Relaxed crystal structures

Ba5CrN5 (C2/m), relaxed in r2SCAN+rVV10:
{"group": "C2/m", "cell": {"a": 10.524, "b": 11.676, "c": 9.368, "beta": 111.1}, "sites": [["Ba", "4i", 0.0758, 0, 0.2019], ["Ba", "4i", 0.3363, 0, 0.0065], ["Ba", "4i", 0.3873, 0, 0.6157], ["Ba", "8j", 0.1705, 0.2647, 0.7562], ["Cr", "4g", 0, 0.2424, 0], ["N", "4i", 0.3496, 0, 0.3111], ["N", "8j", 0.0589, 0.3281, 0.1622], ["N", "8j", 0.1299, 0.1535, 0.9922]]}

Sr5MoN5 (C2/m), relaxed in r2SCAN+rVV10:
{"group": "C2/m", "cell": {"a": 10.151, "b": 11.507, "c": 8.967, "beta": 110.84}, "sites": [["Sr", "4i", 0.0767, 0, 0.1998], ["Sr", "4i", 0.3334, 0, 0.0081], ["Sr", "4i", 0.3908, 0, 0.6128], ["Sr", "8j", 0.1704, 0.2715, 0.7508], ["Mo", "4g", 0, 0.2438, 0], ["N", "4i", 0.3405, 0, 0.3132], ["N", "8j", 0.0729, 0.3368, 0.181], ["N", "8j", 0.1384, 0.1458, 0.9816]]}

Ra5CrN5 (C2/m), relaxed in r2SCAN+rVV10:
{"group": "C2/m", "cell": {"a": 10.811, "b": 11.915, "c": 9.6, "beta": 111.04}, "sites": [["Ra", "4i", 0.0744, 0, 0.2049], ["Ra", "4i", 0.334, 0, 0.0051], ["Ra", "4i", 0.3858, 0, 0.6172], ["Ra", "8j", 0.1701, 0.2623, 0.7542], ["Cr", "4g", 0, 0.2425, 0], ["N", "4i", 0.3507, 0, 0.3085], ["N", "8j", 0.0542, 0.3266, 0.1587], ["N", "8j", 0.1282, 0.1552, 0.9954]]}

Sr5CrN5 (C2/m), relaxed in r2SCAN+rVV10:
{"group": "C2/m", "cell": {"a": 9.983, "b": 11.141, "c": 8.899, "beta": 110.67}, "sites": [["Sr", "4i", 0.0739, 0, 0.1977], ["Sr", "4i", 0.3374, 0, 0.0098], ["Sr", "4i", 0.389, 0, 0.6135], ["Sr", "8j", 0.1723, 0.2686, 0.757], ["Cr", "4g", 0, 0.2428, 0], ["N", "4i", 0.3423, 0, 0.3148], ["N", "8j", 0.0665, 0.3332, 0.17], ["N", "8j", 0.1331, 0.1491, 0.9854]]}

Ra5MoN5 (C2/m), relaxed in r2SCAN+rVV10:
{"group": "C2/m", "cell": {"a": 10.982, "b": 12.3, "c": 9.656, "beta": 111.05}, "sites": [["Ra", "4i", 0.0785, 0, 0.2074], ["Ra", "4i", 0.3315, 0, 0.0055], ["Ra", "4i", 0.3889, 0, 0.6185], ["Ra", "8j", 0.1687, 0.2657, 0.7485], ["Mo", "4g", 0, 0.2425, 0], ["N", "4i", 0.3479, 0, 0.3067], ["N", "8j", 0.0587, 0.3294, 0.1694], ["N", "8j", 0.134, 0.1516, 0.9934]]}

Ca5CrN5 (C2/m), relaxed in r2SCAN+rVV10:
{"group": "C2/m", "cell": {"a": 9.447, "b": 10.632, "c": 8.359, "beta": 110.89}, "sites": [["Ca", "4i", 0.076, 0, 0.196], ["Ca", "4i", 0.3359, 0, 0.0076], ["Ca", "4i", 0.3912, 0, 0.6105], ["Ca", "8j", 0.1719, 0.272, 0.7564], ["Cr", "4g", 0, 0.2434, 0], ["N", "4i", 0.3398, 0, 0.3149], ["N", "8j", 0.0745, 0.3372, 0.1803], ["N", "8j", 0.1369, 0.1452, 0.9791]]}
